Relaxed structures: F-43m HoAuSn(110) on Fd-3m Si(110)

2 cells of HoAuSn(110) on 3 of Si(110), with [001] along [1-1-2]; the film is strained by +0.2% and +0.2% in the plane and −0.1% along its normal. The learned potential PET-MAD placed the film on the substrate, for up to three pairs of terminations. DFT then relaxed up to 6 Å on each side of the interface, with the rest of the substrate held and the rest of the film rigid, and the same atoms of each slab alone.

The interface (20 Au, 6 H, 20 Ho, 72 Si and 20 Sn atoms), relaxed in r2SCAN+rVV10:
138
Lattice="3.8403 5.431 0 -7.6806 5.431 0 0 0 60.48" pbc="T T F"
H 0.008 2.223 7.258
H -5.749 4.58 7.258
H -1.909 4.58 7.258
H 1.932 4.58 7.258
H -3.832 7.654 7.258
H 0.008 7.654 7.258
Si 0.008 1.355 8.475
Si -5.753 5.451 8.474
Si -1.913 5.451 8.474
Si 1.927 5.451 8.474
Si -3.832 6.786 8.475
Si 0.008 6.786 8.475
Si -3.835 2.723 10.374
Si 0.006 2.723 10.374
Si -5.754 4.077 10.373
Si -1.914 4.077 10.373
Si 1.927 4.077 10.373
Si -3.835 8.154 10.374
Si 0.004 1.359 12.287
Si -5.758 5.435 12.288
Si -1.918 5.435 12.288
Si 1.922 5.435 12.288
Si -3.836 6.79 12.287
Si 0.004 6.79 12.287
Si -3.84 2.716 14.201
Si 0 2.716 14.201
Si -5.76 4.073 14.201
Si -1.92 4.073 14.201
Si 1.92 4.073 14.201
Si -3.84 8.146 14.201
Si 0 1.358 16.121
Si -5.76 5.431 16.121
Si -1.92 5.431 16.121
Si 1.92 5.431 16.121
Si -3.84 6.789 16.121
Si 0 6.789 16.121
Si -3.84 2.716 18.042
Si 0 2.716 18.042
Si -5.76 4.073 18.042
Si -1.92 4.073 18.042
Si 1.92 4.073 18.042
Si -3.84 8.146 18.042
Si 0 1.358 19.962
Si -5.76 5.431 19.962
Si -1.92 5.431 19.962
Si 1.92 5.431 19.962
Si -3.84 6.789 19.962
Si 0 6.789 19.962
Si -3.84 2.716 21.882
Si 0 2.716 21.882
Si -5.76 4.073 21.882
Si -1.92 4.073 21.882
Si 1.92 4.073 21.882
Si -3.84 8.146 21.882
Si 0 1.358 23.802
Si -5.76 5.431 23.802
Si -1.92 5.431 23.802
Si 1.92 5.431 23.802
Si -3.84 6.789 23.802
Si 0 6.789 23.802
Si -0.01 2.69 25.73
Si 1.902 4.041 25.681
Si -5.746 4.076 25.732
Si -1.926 4.075 25.737
Si -0.003 8.143 25.738
Si -3.839 8.159 25.728
Si 1.862 5.419 27.545
Si -0.023 1.243 27.603
Si -1.948 5.469 27.645
Si -5.708 5.432 27.668
Si -0.013 6.805 27.674
Si -3.822 6.852 27.687
Si -0.097 2.731 29.366
Si 1.836 4.079 29.448
Si -1.986 4.071 29.522
Si -5.595 4.083 29.6
Si -3.892 8.277 29.575
Si 0.048 7.938 29.759
Au -1.632 5.104 31.738
Ho 1.202 5.631 31.7
Sn -4.566 5.357 31.806
Ho -2.272 7.852 31.869
Au -5.186 8.055 31.912
Sn -0.3 2.514 31.973
Au -1.509 1.171 34.214
Au -5.318 3.917 34.199
Ho -2.469 3.9 34.164
Ho -6.264 6.64 34.243
Sn -0.56 6.591 34.224
Sn -4.339 9.371 34.179
Sn -0.533 2.549 36.544
Sn -4.373 5.265 36.544
Au -1.495 5.266 36.546
Ho 1.384 5.264 36.545
Au -5.335 7.981 36.546
Ho -2.456 7.98 36.545
Au -1.495 1.193 38.89
Au -5.335 3.908 38.89
Ho -2.456 3.907 38.889
Ho -6.297 6.622 38.889
Sn -0.533 6.622 38.889
Sn -4.373 9.338 38.889
Sn -0.533 2.549 41.233
Sn -4.373 5.265 41.233
Au -1.495 5.266 41.234
Ho 1.384 5.264 41.234
Au -5.335 7.981 41.234
Ho -2.456 7.98 41.234
Au -1.495 1.193 43.579
Au -5.335 3.908 43.579
Ho -2.456 3.907 43.578
Ho -6.297 6.622 43.578
Sn -0.533 6.622 43.578
Sn -4.373 9.338 43.578
Sn -0.533 2.549 45.922
Sn -4.373 5.265 45.922
Au -1.495 5.266 45.923
Ho 1.384 5.264 45.923
Au -5.335 7.981 45.923
Ho -2.456 7.98 45.923
Au -1.495 1.193 48.268
Au -5.335 3.908 48.268
Ho -2.456 3.907 48.267
Ho -6.297 6.622 48.267
Sn -0.533 6.622 48.267
Sn -4.373 9.338 48.267
Sn -0.518 2.572 50.649
Sn -4.359 5.287 50.649
Au -1.479 5.288 50.625
Au -5.319 8.004 50.625
Ho 1.396 5.283 50.656
Ho -2.445 7.998 50.656
Ho -2.448 3.923 52.968
Au 2.272 6.519 52.997
Ho -6.288 6.638 52.968
Au -1.568 9.234 52.997
Sn -0.557 6.591 53.171
Sn -4.397 9.306 53.171

The strained slab of F-43m HoAuSn(110) alone (20 Au, 20 Ho and 20 Sn atoms), relaxed in r2SCAN+rVV10:
60
Lattice="3.8403 5.431 0 -7.6806 5.431 0 0 0 34.56" pbc="T T F"
Sn -0.586 2.454 6.549
Sn -4.426 5.17 6.549
Au -1.556 5.156 6.849
Ho 1.361 5.208 6.78
Au -5.396 7.872 6.849
Ho -2.479 7.924 6.78
Au -1.514 1.142 9.083
Au -5.354 3.858 9.083
Ho -2.469 3.864 9.071
Ho -6.31 6.579 9.071
Sn -0.53 6.608 9.063
Sn -4.37 9.323 9.063
Sn -0.544 2.512 11.419
Sn -4.384 5.227 11.419
Au -1.506 5.229 11.42
Ho 1.373 5.227 11.419
Au -5.346 7.944 11.42
Ho -2.467 7.943 11.419
Au -1.506 1.155 13.764
Au -5.346 3.871 13.764
Ho -2.467 3.869 13.764
Ho -6.308 6.585 13.764
Sn -0.544 6.585 13.763
Sn -4.384 9.3 13.763
Sn -0.544 2.512 16.108
Sn -4.384 5.227 16.108
Au -1.506 5.229 16.109
Ho 1.373 5.227 16.108
Au -5.346 7.944 16.109
Ho -2.467 7.943 16.108
Au -1.506 1.155 18.453
Au -5.346 3.871 18.453
Ho -2.467 3.869 18.452
Ho -6.308 6.585 18.452
Sn -0.544 6.585 18.452
Sn -4.384 9.3 18.452
Sn -0.544 2.512 20.797
Sn -4.384 5.227 20.797
Au -1.506 5.229 20.798
Ho 1.373 5.227 20.797
Au -5.346 7.944 20.798
Ho -2.467 7.943 20.797
Au -1.506 1.155 23.142
Au -5.346 3.871 23.142
Ho -2.467 3.869 23.141
Ho -6.308 6.585 23.141
Sn -0.544 6.585 23.141
Sn -4.384 9.3 23.141
Sn -0.529 2.534 25.523
Sn -4.37 5.25 25.523
Ho 1.385 5.245 25.53
Au -1.49 5.251 25.499
Au -5.331 7.967 25.499
Ho -2.456 7.961 25.53
Ho -2.459 3.885 27.843
Ho -6.299 6.601 27.843
Au 2.261 6.481 27.871
Au -1.579 9.197 27.871
Sn -0.568 6.553 28.045
Sn -4.408 9.269 28.045
